Relaxed structures: amorphous Si63B37 oxide

A learned potential made each cell by melting and quenching, and DFT then relaxed it at 0 K.

A cell of the glass, with its volume free (B14O67Si23), relaxed in r2SCAN+rVV10:
104
Lattice="11.508 0 0 0 11.508 0 0 0 11.508" pbc="T T T"
O 5.773 2.639 0.034
O 9.65 3.934 0.006
O 4.628 5.046 0.12
B 3.5 5.803 0.105
O 10.738 1.525 0.186
O 2.722 2.683 0.337
O 7.221 4.817 0.278
O 8.208 1.859 0.592
Si 6.658 1.442 0.698
O 7.145 9.209 0.906
Si 8.642 4.699 1.042
B 9.534 7.336 1.001
O 3.984 0.421 1.169
B 1.758 3.012 1.27
O 3.068 6.292 1.319
O 1.403 4.305 1.513
O 9.158 6.139 1.521
Si 11.201 1.332 1.74
O 4.652 9.39 1.747
O 9.729 8.392 1.847
O 1.15 2.001 1.952
O 11.465 11.285 2.081
Si 6.187 8.994 2.181
O 2.166 10.343 2.158
Si 3.748 10.668 2.196
O 6.367 1.305 2.28
O 8.557 3.871 2.429
Si 2.399 5.263 2.373
O 6.377 7.475 2.645
O 10.13 2.065 2.693
B 1.035 10.785 2.789
B 8.976 2.717 3.018
O 3.433 4.172 3.009
B 10.458 8.45 2.992
O 5.79 5.297 3.121
O 0.004 7.569 3.09
O 6.577 9.949 3.425
O 1.758 6.104 3.571
B 6.184 6.517 3.587
O 4.213 11.065 3.696
Si 6.598 1.804 3.819
Si 4.757 4.323 3.915
B 1.051 7.221 3.897
O 10.144 9.383 3.937
O 8.161 2.204 3.999
O 0.919 10.668 4.139
O 5.504 2.932 4.152
Si 5.614 10.734 4.469
O 6.338 0.602 4.857
Si 11 10.378 4.891
O 6.31 6.727 4.951
O 1.438 7.928 4.996
O 10.184 0.228 5.135
O 4.338 5.067 5.297
O 10.707 2.473 5.828
O 5.358 9.855 5.771
B 9.987 1.294 5.952
Si 5.243 6.164 6.078
O 11.377 9.625 6.277
Si 0.791 8.298 6.432
O 4.423 7.491 6.542
O 11.452 7.019 6.894
B 11.048 3.143 6.993
O 11.207 4.483 7.018
Si 5.12 8.884 7.01
O 9.155 1.174 7.056
O 5.876 5.437 7.39
O 1.931 8.528 7.546
O 6.518 8.453 7.695
O 4.454 2.115 7.833
Si 0.028 5.782 7.926
O 4.187 9.667 8.08
O 11.152 2.403 8.16
Si 9.926 1.37 8.472
B 5.198 4.975 8.494
Si 2.658 9.551 8.544
O 3.834 5.194 8.551
O 1.495 5.6 8.568
O 1.742 10.917 8.715
B 4.219 1.637 8.928
B 7.096 8.405 8.924
O 10.406 11.431 8.95
O 10.364 6.129 9.015
O 10.01 8.835 9.02
B 2.707 5.594 9.21
O 7.931 7.349 9.213
O 5.92 4.364 9.489
Si 9.512 7.382 9.583
O 9.063 2.06 9.653
O 6.798 9.409 9.812
Si 10.177 10.175 9.924
O 3.996 1.128 10.107
O 2.531 9.238 10.174
Si 1.481 10.518 10.318
O 2.733 6.036 10.51
O 0.029 10.02 10.778
O 8.916 10.468 10.895
Si 5.888 4.215 11.103
Si 7.342 10.166 11.133
O 1.842 0.265 11.24
Si 9.439 2.356 11.192
O 9.693 7.49 11.175
O 6.523 0.04 11.397
Si 3.153 1.153 11.503
